Relaxed structures from a DFT study of a neutral S atom on Si's site in H-covered Si(001)-2×1

They can include metastable forms and reference structures, such as a clean host or a free molecule. Learned potentials proposed many of the starting structures, and made any amorphous part.

A slab (H48SSi223), relaxed in r2SCAN+rVV10 with the first 64 atoms held:
272
Lattice="15.3748 0 0 0 15.3748 0 0 0 32.5" pbc="T T F"
H 1.133 1.922 6
H 2.711 1.922 6
H 4.977 1.922 6
H 6.554 1.922 6
H 8.82 1.922 6
H 10.398 1.922 6
H 12.664 1.922 6
H 14.242 1.922 6
H 1.133 5.766 6
H 2.711 5.766 6
H 4.977 5.766 6
H 6.554 5.766 6
H 8.82 5.766 6
H 10.398 5.766 6
H 12.664 5.766 6
H 14.242 5.766 6
H 1.133 9.609 6
H 2.711 9.609 6
H 4.977 9.609 6
H 6.554 9.609 6
H 8.82 9.609 6
H 10.398 9.609 6
H 12.664 9.609 6
H 14.242 9.609 6
H 1.133 13.453 6
H 2.711 13.453 6
H 4.977 13.453 6
H 6.554 13.453 6
H 8.82 13.453 6
H 10.398 13.453 6
H 12.664 13.453 6
H 14.242 13.453 6
Si 0 1.922 6.968
Si 3.844 1.922 6.968
Si 7.687 1.922 6.968
Si 11.531 1.922 6.968
Si 0 5.766 6.968
Si 3.844 5.766 6.968
Si 7.687 5.766 6.968
Si 11.531 5.766 6.968
Si 0 9.609 6.968
Si 3.844 9.609 6.968
Si 7.687 9.609 6.968
Si 11.531 9.609 6.968
Si 0 13.453 6.968
Si 3.844 13.453 6.968
Si 7.687 13.453 6.968
Si 11.531 13.453 6.968
Si 0 0 8.327
Si 3.844 0 8.327
Si 7.687 0 8.327
Si 11.531 0 8.327
Si 0 3.844 8.327
Si 3.844 3.844 8.327
Si 7.687 3.844 8.327
Si 11.531 3.844 8.327
Si 0 7.687 8.327
Si 3.844 7.687 8.327
Si 7.687 7.687 8.327
Si 11.531 7.687 8.327
Si 0 11.531 8.327
Si 3.844 11.531 8.327
Si 7.687 11.531 8.327
Si 11.531 11.531 8.327
Si 1.921 0 9.681
Si 5.766 0 9.686
Si 9.61 0 9.681
Si 13.453 0 9.684
Si 1.921 3.843 9.681
Si 5.765 3.843 9.687
Si 9.61 3.843 9.681
Si 13.453 3.844 9.688
Si 1.922 7.687 9.681
Si 5.766 7.687 9.688
Si 9.609 7.687 9.682
Si 13.453 7.687 9.688
Si 1.922 11.531 9.681
Si 5.766 11.532 9.687
Si 9.61 11.531 9.681
Si 13.453 11.531 9.688
Si 1.921 1.921 11.037
Si 5.766 1.921 11.048
Si 9.61 1.921 11.037
Si 13.453 1.92 11.046
Si 1.921 5.765 11.038
Si 5.765 5.765 11.048
Si 9.61 5.765 11.037
Si 13.453 5.766 11.05
Si 1.921 9.609 11.037
Si 5.766 9.61 11.048
Si 9.61 9.609 11.038
Si 13.453 9.609 11.05
Si 1.92 13.453 11.037
Si 5.765 13.454 11.048
Si 9.61 13.453 11.037
Si 13.453 13.455 11.046
Si 0.005 1.92 12.401
Si 3.836 1.921 12.401
Si 7.695 1.92 12.401
Si 11.527 1.921 12.4
Si 0.007 5.765 12.403
Si 3.837 5.765 12.401
Si 7.694 5.764 12.401
Si 11.524 5.766 12.403
Si 0.007 9.609 12.404
Si 3.837 9.61 12.401
Si 7.694 9.61 12.401
Si 11.524 9.609 12.403
Si 0.004 13.454 12.401
Si 3.836 13.454 12.401
Si 7.695 13.454 12.401
Si 11.527 13.455 12.401
Si 0.01 -0.001 13.762
Si 3.833 0 13.761
Si 7.698 -0.001 13.761
Si 11.52 0.001 13.762
Si 0.008 3.841 13.76
Si 3.831 3.842 13.759
Si 7.7 3.841 13.759
Si 11.523 3.842 13.759
Si 0.012 7.687 13.764
Si 3.832 7.687 13.759
Si 7.698 7.687 13.759
Si 11.519 7.687 13.764
Si 0.008 11.533 13.759
Si 3.831 11.533 13.759
Si 7.7 11.533 13.758
Si 11.523 11.534 13.759
Si 1.922 0 15.144
Si 5.765 0 15.097
Si 9.608 0 15.144
Si 13.453 0 15.1
Si 1.92 3.841 15.14
Si 5.765 3.838 15.092
Si 9.612 3.84 15.139
Si 13.453 3.845 15.101
Si 1.925 7.687 15.146
Si 5.765 7.687 15.093
Si 9.606 7.687 15.146
Si 13.453 7.687 15.101
Si 1.919 11.535 15.139
Si 5.765 11.537 15.092
Si 9.612 11.535 15.138
Si 13.453 11.529 15.101
Si 5.765 1.922 16.449
Si 5.766 5.76 16.436
Si 5.765 9.615 16.435
Si 5.765 13.453 16.448
Si 13.453 13.452 16.45
Si 1.922 1.922 16.513
Si 9.607 1.921 16.513
Si 13.452 1.922 16.45
Si 1.922 5.764 16.512
Si 9.61 5.763 16.51
Si 13.453 5.767 16.454
Si 1.92 9.611 16.51
Si 9.61 9.611 16.509
Si 13.452 9.607 16.454
Si 1.922 13.453 16.512
Si 9.608 13.452 16.512
Si 3.879 1.921 17.842
Si 7.651 1.921 17.841
Si 11.563 1.922 17.841
Si 15.341 1.922 17.84
Si 3.884 5.753 17.828
Si 7.649 5.752 17.825
Si 11.561 5.766 17.844
Si 15.345 5.766 17.844
Si 3.881 9.623 17.824
Si 7.649 9.624 17.823
Si 11.56 9.607 17.844
Si 15.344 9.607 17.844
Si 3.878 13.454 17.841
Si 7.651 13.455 17.841
Si 11.563 13.451 17.839
Si 15.341 13.452 17.84
Si 3.824 7.69 19.115
Si 7.709 7.689 19.11
Si 3.894 0 19.202
Si 7.635 0 19.202
Si 11.577 -0.001 19.197
Si 15.327 0 19.198
Si 3.897 3.844 19.2
Si 7.632 3.844 19.199
Si 11.577 3.843 19.201
Si 15.327 3.844 19.201
Si 11.568 7.686 19.205
Si 15.337 7.687 19.205
Si 3.896 11.531 19.197
Si 7.633 11.531 19.198
Si 11.578 11.53 19.2
Si 15.327 11.53 19.201
Si 1.922 0 20.457
Si 9.607 -0.001 20.457
Si 1.924 3.846 20.458
Si 9.604 3.845 20.458
Si 1.937 7.687 20.47
Si 9.592 7.685 20.468
Si 1.924 11.528 20.457
Si 9.605 11.528 20.457
Si 5.765 -0.001 20.663
Si 13.452 -0.001 20.652
Si 13.452 3.843 20.657
Si 5.765 3.855 20.662
S 5.764 7.688 20.656
Si 13.452 7.686 20.654
Si 5.764 11.517 20.658
Si 13.452 11.53 20.656
Si 1.922 1.923 21.779
Si 9.608 1.922 21.778
Si 1.925 5.764 21.786
Si 9.603 5.764 21.786
Si 1.925 9.609 21.785
Si 9.605 9.608 21.783
Si 9.607 13.45 21.777
Si 1.921 13.451 21.777
Si 13.452 1.918 22.049
Si 13.451 13.453 22.05
Si 5.766 1.934 22.057
Si 13.452 5.766 22.05
Si 13.452 9.607 22.05
Si 5.764 9.691 22.146
Si 5.763 13.438 22.055
Si 5.762 5.674 22.158
Si 0.111 1.92 23.278
Si 3.729 1.927 23.283
Si 7.802 1.925 23.282
Si 11.419 1.92 23.278
Si 0.109 5.764 23.282
Si 3.717 5.765 23.308
Si 7.81 5.764 23.306
Si 11.419 5.765 23.282
Si 0.11 9.608 23.282
Si 3.719 9.605 23.303
Si 7.81 9.602 23.3
Si 11.419 9.607 23.281
Si 3.728 13.447 23.281
Si 7.799 13.446 23.281
Si 0.11 13.452 23.278
Si 11.418 13.452 23.278
Si 3.125 -0.001 24.498
Si 0.704 3.839 24.507
Si 3.108 3.836 24.517
Si 8.42 3.835 24.515
Si 10.825 3.839 24.506
Si 0.704 7.686 24.51
Si 3.108 7.687 24.524
Si 8.42 7.685 24.523
Si 10.824 7.686 24.509
Si 0.707 11.532 24.505
Si 3.112 11.535 24.512
Si 8.415 11.533 24.51
Si 10.82 11.532 24.504
Si 0.719 15.373 24.498
Si 8.404 15.372 24.498
Si 10.81 15.373 24.498
H 0.181 -0.001 25.891
H 0.15 3.841 25.893
H 3.651 3.835 25.908
H 7.878 3.836 25.906
H 11.378 3.841 25.893
H 0.153 7.687 25.898
H 3.648 7.689 25.915
H 7.879 7.689 25.914
H 11.375 7.687 25.898
H 0.156 11.531 25.893
H 3.655 11.533 25.903
H 7.872 11.531 25.901
H 11.37 11.529 25.893
H 3.662 15.373 25.891
H 7.867 15.372 25.891
H 11.348 15.372 25.891

A slab (H48SSi223), relaxed in r2SCAN+rVV10 with the first 64 atoms held:
272
Lattice="15.3748 0 0 0 15.3748 0 0 0 32.5" pbc="T T F"
H 1.133 1.922 6
H 2.711 1.922 6
H 4.977 1.922 6
H 6.554 1.922 6
H 8.82 1.922 6
H 10.398 1.922 6
H 12.664 1.922 6
H 14.242 1.922 6
H 1.133 5.766 6
H 2.711 5.766 6
H 4.977 5.766 6
H 6.554 5.766 6
H 8.82 5.766 6
H 10.398 5.766 6
H 12.664 5.766 6
H 14.242 5.766 6
H 1.133 9.609 6
H 2.711 9.609 6
H 4.977 9.609 6
H 6.554 9.609 6
H 8.82 9.609 6
H 10.398 9.609 6
H 12.664 9.609 6
H 14.242 9.609 6
H 1.133 13.453 6
H 2.711 13.453 6
H 4.977 13.453 6
H 6.554 13.453 6
H 8.82 13.453 6
H 10.398 13.453 6
H 12.664 13.453 6
H 14.242 13.453 6
Si 0 1.922 6.968
Si 3.844 1.922 6.968
Si 7.687 1.922 6.968
Si 11.531 1.922 6.968
Si 0 5.766 6.968
Si 3.844 5.766 6.968
Si 7.687 5.766 6.968
Si 11.531 5.766 6.968
Si 0 9.609 6.968
Si 3.844 9.609 6.968
Si 7.687 9.609 6.968
Si 11.531 9.609 6.968
Si 0 13.453 6.968
Si 3.844 13.453 6.968
Si 7.687 13.453 6.968
Si 11.531 13.453 6.968
Si 0 0 8.327
Si 3.844 0 8.327
Si 7.687 0 8.327
Si 11.531 0 8.327
Si 0 3.844 8.327
Si 3.844 3.844 8.327
Si 7.687 3.844 8.327
Si 11.531 3.844 8.327
Si 0 7.687 8.327
Si 3.844 7.687 8.327
Si 7.687 7.687 8.327
Si 11.531 7.687 8.327
Si 0 11.531 8.327
Si 3.844 11.531 8.327
Si 7.687 11.531 8.327
Si 11.531 11.531 8.327
Si 1.921 0 9.681
Si 5.766 0.001 9.686
Si 9.61 0 9.681
Si 13.453 0.004 9.685
Si 1.922 3.843 9.681
Si 5.766 3.843 9.687
Si 9.61 3.843 9.681
Si 13.453 3.844 9.688
Si 1.922 7.686 9.681
Si 5.766 7.686 9.687
Si 9.61 7.686 9.681
Si 13.453 7.686 9.688
Si 1.921 11.531 9.681
Si 5.766 11.532 9.687
Si 9.61 11.531 9.681
Si 13.453 11.532 9.688
Si 1.921 1.921 11.038
Si 5.766 1.921 11.049
Si 9.611 1.921 11.038
Si 1.921 5.764 11.037
Si 5.766 5.764 11.048
Si 9.61 5.764 11.037
Si 1.921 9.608 11.037
Si 5.766 9.609 11.047
Si 9.61 9.608 11.037
Si 13.453 9.608 11.05
Si 1.92 13.454 11.037
Si 5.765 13.454 11.047
Si 9.611 13.454 11.036
Si 13.452 13.458 11.044
Si 13.453 1.924 11.051
Si 13.453 5.764 11.05
Si 0.007 1.923 12.405
Si 3.836 1.921 12.401
Si 7.695 1.921 12.401
Si 11.524 1.924 12.405
Si 0.007 5.762 12.404
Si 3.837 5.762 12.401
Si 7.695 5.762 12.401
Si 11.524 5.763 12.404
Si 0.007 9.607 12.403
Si 3.837 9.609 12.4
Si 7.694 9.608 12.399
Si 11.525 9.607 12.403
Si 0.002 13.456 12.399
Si 3.836 13.456 12.398
Si 7.695 13.456 12.398
Si 11.528 13.457 12.4
Si 0.011 0.001 13.763
Si 3.833 0.001 13.762
Si 7.698 0 13.762
Si 11.52 0.002 13.763
Si 0.013 3.843 13.767
Si 3.832 3.841 13.761
Si 7.7 3.841 13.761
Si 11.519 3.844 13.767
Si 0.011 7.683 13.764
Si 3.832 7.685 13.757
Si 7.699 7.685 13.757
Si 11.52 7.683 13.764
Si 0.004 11.534 13.754
Si 3.83 11.534 13.753
Si 7.701 11.534 13.752
Si 11.527 11.534 13.755
Si 1.923 0.004 15.145
Si 5.766 0.002 15.098
Si 9.608 0.004 15.145
Si 5.766 3.835 15.095
Si 13.453 3.838 15.103
Si 1.925 7.683 15.144
Si 5.766 7.684 15.09
Si 9.606 7.682 15.144
Si 13.453 7.679 15.101
Si 1.915 11.54 15.128
Si 5.766 11.541 15.083
Si 9.615 11.539 15.129
Si 13.453 11.522 15.102
Si 13.453 15.372 15.1
Si 1.926 3.843 15.151
Si 9.605 3.843 15.151
Si 5.766 5.758 16.438
Si 5.765 9.618 16.421
Si 13.454 13.446 16.447
Si 5.766 13.454 16.445
Si 1.927 1.922 16.521
Si 5.766 1.921 16.454
Si 9.605 1.921 16.521
Si 13.453 1.917 16.455
Si 1.929 5.768 16.526
Si 9.603 5.768 16.526
Si 13.453 5.758 16.455
Si 1.91 9.616 16.491
Si 9.62 9.615 16.492
Si 13.453 9.596 16.456
Si 1.922 13.454 16.506
Si 9.61 13.453 16.507
Si 11.563 1.913 17.845
Si 15.343 1.913 17.845
Si 3.898 5.756 17.846
Si 7.634 5.757 17.847
Si 11.561 5.751 17.846
Si 15.345 5.752 17.846
Si 3.87 9.644 17.794
Si 7.659 9.643 17.797
Si 11.558 9.593 17.843
Si 15.347 9.594 17.842
Si 11.563 13.442 17.835
Si 15.343 13.443 17.836
Si 3.877 13.464 17.834
Si 7.655 13.464 17.834
Si 3.883 1.928 17.852
Si 7.648 1.928 17.852
Si 3.848 7.73 19.103
Si 7.682 7.728 19.108
Si 3.897 0.001 19.206
Si 7.635 0.001 19.206
Si 3.911 3.844 19.225
Si 7.621 3.844 19.224
Si 11.575 3.831 19.209
Si 15.332 3.832 19.209
Si 11.559 7.668 19.205
Si 15.347 7.669 19.204
Si 3.889 11.537 19.182
Si 7.643 11.537 19.183
Si 11.58 11.518 19.194
Si 15.327 11.519 19.194
Si 11.577 15.359 19.197
Si 15.329 15.36 19.198
Si 1.924 11.515 20.448
Si 9.609 11.515 20.448
Si 1.929 3.831 20.469
Si 9.603 3.83 20.469
Si 1.955 7.659 20.472
S 5.765 7.741 20.541
Si 9.577 7.658 20.474
Si 1.923 15.363 20.459
Si 9.608 15.362 20.458
Si 5.766 11.511 20.627
Si 13.453 15.347 20.649
Si 5.767 3.833 20.71
Si 13.454 3.824 20.66
Si 13.453 7.668 20.651
Si 13.454 11.512 20.651
Si 5.766 15.36 20.671
Si 1.924 1.905 21.788
Si 9.61 1.904 21.788
Si 1.948 5.739 21.809
Si 9.585 5.737 21.811
Si 1.92 9.589 21.766
Si 9.614 9.589 21.767
Si 1.923 13.434 21.772
Si 9.608 13.433 21.772
Si 13.454 1.888 22.04
Si 5.768 9.626 22.04
Si 13.454 9.589 22.046
Si 5.765 13.42 22.042
Si 5.767 1.909 22.082
Si 13.454 5.75 22.051
Si 13.453 13.426 22.052
Si 5.767 5.558 22.29
Si 0.102 1.888 23.275
Si 3.721 1.903 23.304
Si 7.813 1.902 23.304
Si 11.431 1.888 23.275
Si 0.111 5.739 23.284
Si 11.422 5.738 23.285
Si 3.732 9.546 23.252
Si 7.803 9.545 23.253
Si 0.115 9.58 23.273
Si 11.419 9.58 23.273
Si 0.118 13.421 23.278
Si 3.735 13.422 23.269
Si 7.797 13.421 23.27
Si 11.414 13.421 23.277
Si 3.716 5.698 23.369
Si 7.817 5.696 23.37
Si 0.66 3.802 24.519
Si 10.874 3.802 24.52
Si 0.708 7.663 24.508
Si 3.113 7.657 24.522
Si 8.421 7.655 24.522
Si 10.825 7.663 24.508
Si 0.74 11.496 24.49
Si 3.15 11.486 24.472
Si 8.382 11.485 24.473
Si 10.792 11.497 24.49
Si 0.717 15.343 24.498
Si 3.122 15.338 24.499
Si 8.41 15.337 24.5
Si 10.816 15.342 24.498
Si 3.057 3.785 24.567
Si 8.476 3.783 24.567
H 0.064 3.809 25.888
H 11.471 3.806 25.888
H 0.154 7.682 25.894
H 3.648 7.72 25.914
H 7.887 7.72 25.915
H 11.38 7.682 25.894
H 0.216 11.492 25.888
H 3.698 11.472 25.861
H 7.835 11.472 25.862
H 11.317 11.492 25.888
H 0.176 15.341 25.89
H 3.657 15.329 25.894
H 7.876 15.328 25.894
H 11.357 15.34 25.889
H 3.588 3.765 25.962
H 7.945 3.763 25.963

A slab (H48SSi223), relaxed in r2SCAN+rVV10 with the first 64 atoms held:
272
Lattice="15.3748 0 0 0 15.3748 0 0 0 32.5" pbc="T T F"
H 1.133 1.922 6
H 2.711 1.922 6
H 4.977 1.922 6
H 6.554 1.922 6
H 8.82 1.922 6
H 10.398 1.922 6
H 12.664 1.922 6
H 14.242 1.922 6
H 1.133 5.766 6
H 2.711 5.766 6
H 4.977 5.766 6
H 6.554 5.766 6
H 8.82 5.766 6
H 10.398 5.766 6
H 12.664 5.766 6
H 14.242 5.766 6
H 1.133 9.609 6
H 2.711 9.609 6
H 4.977 9.609 6
H 6.554 9.609 6
H 8.82 9.609 6
H 10.398 9.609 6
H 12.664 9.609 6
H 14.242 9.609 6
H 1.133 13.453 6
H 2.711 13.453 6
H 4.977 13.453 6
H 6.554 13.453 6
H 8.82 13.453 6
H 10.398 13.453 6
H 12.664 13.453 6
H 14.242 13.453 6
Si 0 1.922 6.968
Si 3.844 1.922 6.968
Si 7.687 1.922 6.968
Si 11.531 1.922 6.968
Si 0 5.766 6.968
Si 3.844 5.766 6.968
Si 7.687 5.766 6.968
Si 11.531 5.766 6.968
Si 0 9.609 6.968
Si 3.844 9.609 6.968
Si 7.687 9.609 6.968
Si 11.531 9.609 6.968
Si 0 13.453 6.968
Si 3.844 13.453 6.968
Si 7.687 13.453 6.968
Si 11.531 13.453 6.968
Si 0 0 8.327
Si 3.844 0 8.327
Si 7.687 0 8.327
Si 11.531 0 8.327
Si 0 3.844 8.327
Si 3.844 3.844 8.327
Si 7.687 3.844 8.327
Si 11.531 3.844 8.327
Si 0 7.687 8.327
Si 3.844 7.687 8.327
Si 7.687 7.687 8.327
Si 11.531 7.687 8.327
Si 0 11.531 8.327
Si 3.844 11.531 8.327
Si 7.687 11.531 8.327
Si 11.531 11.531 8.327
Si 1.922 0 9.679
Si 5.765 0 9.687
Si 9.609 0 9.68
Si 13.453 0 9.687
Si 1.922 3.844 9.681
Si 5.766 3.844 9.687
Si 9.609 3.843 9.681
Si 13.453 3.844 9.688
Si 1.922 7.687 9.681
Si 5.766 7.687 9.688
Si 9.609 7.687 9.681
Si 13.453 7.687 9.688
Si 1.922 11.53 9.681
Si 5.766 11.531 9.688
Si 9.609 11.531 9.681
Si 13.453 11.531 9.687
Si 1.923 1.922 11.035
Si 5.766 1.922 11.048
Si 9.609 1.922 11.036
Si 13.453 1.922 11.048
Si 1.922 5.766 11.038
Si 5.766 5.766 11.05
Si 9.609 5.765 11.037
Si 13.452 5.766 11.049
Si 1.922 9.608 11.038
Si 5.766 9.609 11.049
Si 9.609 9.61 11.037
Si 13.452 9.609 11.05
Si 1.921 13.453 11.035
Si 5.765 13.453 11.048
Si 9.609 13.453 11.037
Si 13.453 13.452 11.048
Si 0.008 1.923 12.399
Si 3.836 1.923 12.4
Si 7.694 1.923 12.401
Si 11.524 1.922 12.401
Si 0.006 5.767 12.402
Si 3.837 5.767 12.402
Si 7.696 5.766 12.402
Si 11.523 5.766 12.402
Si 0.006 9.608 12.402
Si 3.838 9.608 12.402
Si 7.696 9.609 12.402
Si 11.523 9.609 12.402
Si 0.008 13.452 12.4
Si 3.835 13.452 12.4
Si 7.694 13.452 12.401
Si 11.524 13.452 12.401
Si 0.011 0 13.756
Si 3.832 0 13.756
Si 7.698 0 13.758
Si 11.52 0 13.758
Si 0.011 3.844 13.759
Si 3.834 3.845 13.76
Si 7.699 3.844 13.76
Si 11.521 3.844 13.759
Si 0.008 7.687 13.764
Si 3.835 7.688 13.764
Si 7.701 7.687 13.762
Si 11.518 7.688 13.762
Si 0.01 11.53 13.76
Si 3.833 11.531 13.759
Si 7.698 11.531 13.759
Si 11.52 11.531 13.76
Si 1.922 0 15.138
Si 5.765 0 15.091
Si 9.609 0 15.138
Si 13.454 0 15.091
Si 1.922 3.845 15.141
Si 5.767 3.846 15.096
Si 9.61 3.845 15.141
Si 13.453 3.845 15.095
Si 1.922 7.687 15.143
Si 5.77 7.688 15.101
Si 9.609 7.687 15.149
Si 13.448 7.687 15.101
Si 1.922 11.53 15.141
Si 5.766 11.53 15.096
Si 9.609 11.53 15.142
Si 13.452 11.529 15.095
Si 5.763 1.921 16.44
Si 13.455 1.92 16.439
Si 5.763 13.454 16.44
Si 13.454 13.454 16.44
Si 1.922 1.922 16.507
Si 9.609 1.922 16.507
Si 1.923 5.765 16.512
Si 5.773 5.771 16.453
Si 9.61 5.762 16.516
Si 13.448 5.77 16.451
Si 1.921 9.61 16.512
Si 5.771 9.605 16.452
Si 9.609 9.613 16.516
Si 13.446 9.604 16.452
Si 1.922 13.453 16.507
Si 9.609 13.452 16.507
Si 3.877 1.922 17.833
Si 7.651 1.917 17.829
Si 11.568 1.917 17.828
Si 15.341 1.921 17.833
Si 3.881 5.767 17.838
Si 7.661 5.762 17.846
Si 11.56 5.761 17.844
Si 15.339 5.765 17.837
Si 3.88 9.61 17.837
Si 7.659 9.613 17.845
Si 11.558 9.612 17.845
Si 15.337 9.608 17.837
Si 3.877 13.454 17.833
Si 7.65 13.457 17.829
Si 11.567 13.457 17.829
Si 15.341 13.453 17.833
Si 11.716 7.686 19.149
Si 3.891 0 19.191
Si 7.636 0 19.19
Si 11.582 0 19.19
Si 15.327 0 19.191
Si 3.889 3.843 19.191
Si 7.632 3.836 19.185
Si 11.586 3.837 19.185
Si 15.329 3.842 19.192
Si 3.89 7.689 19.192
Si 7.505 7.688 19.152
Si 15.328 7.686 19.192
Si 3.889 11.533 19.192
Si 7.632 11.538 19.185
Si 11.585 11.538 19.186
Si 15.328 11.532 19.191
Si 9.609 0.001 20.441
Si 9.609 3.841 20.419
Si 9.608 11.535 20.42
Si 1.922 0 20.451
Si 1.922 3.843 20.453
Si 1.921 7.687 20.451
S 9.607 7.687 20.451
Si 1.921 11.532 20.453
Si 5.764 0 20.646
Si 13.454 0.001 20.646
Si 5.761 3.843 20.647
Si 13.456 3.843 20.646
Si 5.761 11.532 20.647
Si 13.456 11.532 20.647
Si 5.733 7.688 20.67
Si 13.485 7.687 20.669
Si 1.922 1.921 21.773
Si 9.61 1.931 21.762
Si 9.609 5.71 21.775
Si 1.922 5.766 21.773
Si 1.921 9.609 21.773
Si 9.606 9.669 21.778
Si 9.608 13.446 21.762
Si 1.921 13.453 21.773
Si 5.762 1.922 22.043
Si 13.456 1.922 22.043
Si 5.746 5.764 22.045
Si 13.471 5.764 22.046
Si 5.746 9.612 22.047
Si 13.471 9.611 22.045
Si 5.762 13.453 22.043
Si 13.455 13.453 22.042
Si 7.791 5.784 23.243
Si 11.426 5.782 23.244
Si 7.789 9.595 23.248
Si 11.426 9.592 23.243
Si 0.113 1.922 23.275
Si 3.73 1.921 23.276
Si 7.801 1.928 23.261
Si 11.418 1.927 23.262
Si 0.121 5.762 23.283
Si 3.722 5.762 23.283
Si 0.12 9.613 23.283
Si 3.721 9.613 23.284
Si 7.8 13.449 23.262
Si 11.417 13.448 23.261
Si 0.112 13.454 23.275
Si 3.729 13.453 23.275
Si 0.718 0 24.496
Si 3.124 0 24.496
Si 8.407 0.001 24.479
Si 10.811 0 24.479
Si 0.72 3.839 24.502
Si 3.125 3.838 24.502
Si 8.407 3.862 24.464
Si 10.808 3.861 24.464
Si 0.718 7.688 24.501
Si 3.124 7.687 24.502
Si 8.407 7.688 24.479
Si 10.81 7.687 24.478
Si 0.718 11.537 24.502
Si 3.123 11.536 24.502
Si 8.41 11.517 24.466
Si 10.81 11.514 24.465
H 0.181 0.001 25.889
H 3.662 -0.001 25.889
H 7.869 0.001 25.872
H 11.349 0 25.872
H 0.177 3.838 25.893
H 3.667 3.837 25.893
H 7.857 3.884 25.854
H 11.357 3.882 25.854
H 0.179 7.687 25.894
H 3.663 7.687 25.894
H 7.862 7.686 25.868
H 11.356 7.687 25.867
H 0.175 11.538 25.893
H 3.665 11.537 25.894
H 7.861 11.499 25.856
H 11.362 11.493 25.854
